Relaxed structures: Ge/Si0.09375Ge0.90625 on Ge0.875Sn0.125(001)

Each layer is strained to the substrate's lattice, and an alloy is one quasirandom cell.

Bulk Si0.09375Ge0.90625, strained in its (001) plane (29 Ge and 3 Si atoms), relaxed in r2SCAN+rVV10:
32
Lattice="8.1473 0 0 0 8.1473 0 0 0 11.0617" pbc="T T T"
Si 0.024 0.004 0.72
Ge 4.048 0.004 0.721
Ge 4.078 4.068 0.698
Ge 8.144 4.069 0.699
Si 2.009 0.001 2.053
Ge 6.139 0.028 2.074
Ge 6.111 4.045 2.098
Ge 2.036 4.073 2.074
Ge 2.032 2.006 3.427
Si 6.114 2.031 3.449
Ge 2.032 6.142 3.427
Ge 6.115 6.116 3.45
Ge 4.098 2.029 4.803
Ge 8.122 2.033 4.809
Ge 0.003 6.115 4.833
Ge 4.07 6.12 4.825
Ge 4.079 0.005 6.214
Ge 8.142 0.005 6.215
Ge 4.075 4.07 6.208
Ge 8.146 4.069 6.209
Ge 2.037 0.005 7.597
Ge 6.11 -0.001 7.606
Ge 2.033 4.069 7.603
Ge 6.115 4.074 7.613
Ge 2.032 2.033 8.993
Ge 6.115 2.027 9.002
Ge 2.033 6.115 8.993
Ge 6.115 6.12 9.004
Ge 0.006 2.004 10.4
Ge 4.068 2.031 10.377
Ge 0.001 6.142 10.407
Ge 4.073 6.115 10.385

A superlattice of the two layers (90 Ge and 6 Si atoms), relaxed in r2SCAN:
96
Lattice="8.1473 0 0 0 8.1473 0 0 0 33.3133" pbc="T T T"
Ge 4.079 0.007 0.699
Ge 8.141 0.007 0.701
Ge 0.001 4.068 0.687
Ge 4.071 4.069 0.671
Ge 2.037 0.009 2.086
Ge 6.109 0.001 2.098
Ge 2.04 4.066 2.078
Ge 6.106 4.074 2.077
Ge 2.038 2.039 3.486
Ge 6.108 2.042 3.483
Ge 2.038 6.109 3.471
Ge 6.109 6.107 3.482
Ge 4.074 2.039 4.879
Ge 8.146 2.039 4.877
Ge 0.002 6.108 4.872
Ge 4.071 6.109 4.874
Ge 0 -0.001 6.269
Ge 4.073 -0.001 6.27
Ge 0.001 4.075 6.271
Ge 4.072 4.075 6.272
Ge 2.037 0 7.667
Ge 2.037 4.074 7.666
Ge 6.11 4.074 7.664
Ge 6.11 8.146 7.665
Ge 2.038 2.039 9.061
Ge 6.11 2.038 9.06
Ge 2.038 6.108 9.061
Ge 6.11 6.109 9.059
Ge 0 2.038 10.454
Ge 4.074 2.04 10.459
Ge -0.001 6.108 10.452
Ge 4.075 6.106 10.457
Ge 0.001 8.145 11.843
Ge 4.074 8.145 11.846
Ge 4.077 4.075 11.864
Ge 8.145 4.075 11.851
Ge 2.037 8.143 13.238
Ge 6.112 8.146 13.235
Ge 2.03 4.076 13.251
Ge 6.119 4.074 13.262
Ge 2.032 2.03 14.631
Ge 6.118 2.022 14.643
Ge 2.032 6.116 14.647
Ge 6.118 6.124 14.646
Ge 0.007 2 16.045
Ge 4.069 2.028 16.018
Ge 4.076 6.117 16.031
Ge 0 6.145 16.058
Si 0.024 0.005 17.432
Ge 4.049 0.005 17.431
Ge 4.079 4.067 17.404
Ge 8.143 4.067 17.406
Si 2.009 0.002 18.764
Ge 6.139 0.029 18.786
Ge 6.111 4.043 18.808
Ge 2.037 4.072 18.781
Ge 2.032 2.006 20.14
Ge 2.031 6.142 20.138
Si 6.115 2.032 20.163
Ge 6.115 6.115 20.162
Ge 4.098 2.028 21.517
Ge 8.122 2.033 21.524
Ge 0.003 6.114 21.546
Ge 4.069 6.119 21.539
Ge 4.079 0.004 22.93
Ge 8.143 0.004 22.931
Ge 0 4.069 22.925
Ge 4.074 4.069 22.924
Ge 2.037 0.005 24.315
Ge 6.11 -0.001 24.323
Ge 2.033 4.069 24.321
Ge 6.115 4.074 24.329
Ge 2.033 2.033 25.712
Ge 6.115 2.028 25.72
Ge 2.033 6.114 25.713
Ge 6.116 6.119 25.721
Ge 0.006 2.005 27.12
Ge 4.069 2.032 27.098
Ge 0.001 6.142 27.128
Ge 4.074 6.115 27.104
Si 0.023 0.005 28.502
Ge 4.049 0.004 28.504
Ge 4.077 4.069 28.484
Ge 8.143 4.069 28.484
Si 2.007 0.002 29.835
Ge 6.14 0.029 29.859
Ge 6.111 4.046 29.886
Ge 2.035 4.074 29.861
Ge 2.029 2.003 31.213
Si 6.115 2.03 31.236
Ge 2.029 6.146 31.214
Ge 6.115 6.118 31.241
Ge 4.097 2.024 32.587
Ge 8.121 2.031 32.6
Ge 0.004 6.117 32.627
Ge 4.067 6.125 32.614
